Relaxed structures: Al0.5Ga0.5As/GaAs0.6875P0.3125 on GaAs(110)

Each layer is strained to the substrate's lattice, and an alloy is one quasirandom cell.

A superlattice of the two layers (Al16As54Ga48P10), relaxed in r2SCAN:
128
Lattice="7.9917 0 0 0 11.302 0 0 0 31.7069" pbc="T T T"
Al 3.998 5.675 0.938
Al 0.003 0.017 0.964
As 2 4.24 0.993
As 5.993 4.238 0.996
Al 7.991 5.651 1.009
As 1.995 9.887 0.993
As 5.997 9.889 0.984
Ga 3.995 11.29 1.033
As 0 1.421 2.978
As 3.996 1.422 3.016
Al 2.001 2.836 3.002
Al 5.991 2.833 3.003
As 0.003 7.062 3.009
As 3.994 7.06 2.97
Al 1.997 8.48 2.994
Ga 5.994 8.477 2.991
Ga 0 0.007 4.988
Ga 3.997 0.005 5.009
As 1.996 4.246 5.002
As 5.997 4.245 5.001
Al 0 5.663 5.01
Ga 3.999 5.661 4.989
As 1.999 9.893 4.993
As 5.994 9.892 4.994
As 0.002 1.416 6.993
As 3.994 1.417 7.005
Al 1.998 2.835 6.999
Ga 5.992 2.828 6.998
As 0 7.071 7.005
As 3.996 7.069 6.994
Ga 1.999 8.489 6.996
Ga 5.993 8.486 7
Al 0 0.007 8.997
Ga 3.998 0.001 9.001
As 1.997 4.245 9.001
As 5.995 4.244 8.999
Al 3.998 5.655 8.996
Al 7.991 5.66 9.001
As 1.997 9.895 9.001
As 5.996 9.893 9.009
As 0.001 1.42 10.997
As 3.995 1.421 10.997
Al 1.999 2.834 11.003
Al 5.993 2.827 10.996
As 0.003 7.07 11.001
As 3.993 7.068 10.999
Al 1.999 8.484 11.001
Ga 5.992 8.482 11.016
Ga 3.998 0.007 12.995
Ga 7.99 0.006 13.001
As 1.996 4.245 13.007
As 5.997 4.245 12.991
Ga 4.002 5.663 13.008
Al 7.988 5.666 13.002
As 1.999 9.895 13
As 5.993 9.893 13.023
As 4.002 1.41 14.993
As 7.986 1.411 15.004
Al 2.001 2.823 15.002
Ga 5.991 2.833 14.99
As 4.003 7.083 15.008
As 7.983 7.084 14.994
Ga 1.996 8.486 15.006
Ga 5.994 8.517 15.058
As 1.997 4.246 16.988
As 5.994 4.245 16.988
Ga 0 5.67 16.987
Ga 3.996 5.669 17.005
As 1.999 9.9 16.994
P 5.993 9.895 17
Ga 4.046 11.265 16.966
Ga 7.943 11.268 16.985
As 4.002 1.375 18.956
As 7.985 1.376 18.989
Ga 2 2.797 18.959
Ga 5.991 2.804 18.965
As 4.004 7.107 18.994
As 7.983 7.109 18.96
Ga 1.996 8.515 19.013
Ga 5.995 8.554 18.974
As 1.998 4.237 20.937
As 5.993 4.239 20.937
Ga 7.985 5.653 20.919
P 1.998 9.889 20.947
P 5.992 9.892 20.945
Ga 3.997 11.217 20.924
Ga 4.002 5.678 20.988
Ga 7.989 11.241 20.986
Ga 2.044 8.466 22.85
As 4.001 1.382 22.877
P 7.982 1.373 22.888
Ga 1.948 2.753 22.886
Ga 6.041 2.763 22.88
P 4.003 7.098 22.889
As 7.985 7.101 22.878
Ga 5.949 8.501 22.883
As 1.997 4.236 24.835
As 5.994 4.236 24.839
Ga 0 5.662 24.849
Ga 3.996 5.684 24.803
As 1.998 9.891 24.839
P 5.992 9.888 24.828
Ga 4.042 11.254 24.847
Ga 7.944 11.275 24.805
As 4.004 1.375 26.828
As 7.983 1.373 26.824
Ga 2.002 2.796 26.812
Ga 5.989 2.809 26.827
As 4.004 7.098 26.82
As 7.982 7.101 26.823
Ga 5.997 8.55 26.803
Ga 1.994 8.511 26.858
As 1.998 4.237 28.785
As 5.993 4.237 28.801
Ga 7.988 5.649 28.782
Ga 3.999 5.675 28.823
P 1.999 9.888 28.792
P 5.993 9.889 28.772
Ga 3.997 11.215 28.79
Ga 7.991 11.242 28.828
P 0.001 1.382 30.733
As 3.995 1.385 30.745
Ga 1.952 2.763 30.736
Ga 6.041 2.759 30.743
As 0.001 7.093 30.743
P 3.996 7.089 30.727
Ga 2.046 8.469 30.693
Ga 5.947 8.472 30.682
